Relaxed surfaces of YBiOS2 (P4/nmm)

Miller indices refer to the conventional cell with roughly a = 3.9 Å, c = 14.0 Å. A slab's termination, or an adsorbate's site, needn't be the most stable one. Unless it was free, the lattice is the bulk crystal's, which may come from another functional.

A (001) slab (2 Bi, 2 O, 4 S and 2 Y atoms), relaxed in r2SCAN+rVV10:
10
Lattice="3.9033 0 0 0 3.9033 0 0 0 26.2593" pbc="T T F"
S 0.976 0.976 7.712
Bi 2.927 2.927 8.09
S 2.927 2.927 10.582
Y 0.976 0.976 12.018
O 2.927 0.976 13.13
O 0.976 2.927 13.13
Y 2.927 2.927 14.241
S 0.976 0.976 15.677
Bi 0.976 0.976 18.169
S 2.927 2.927 18.547
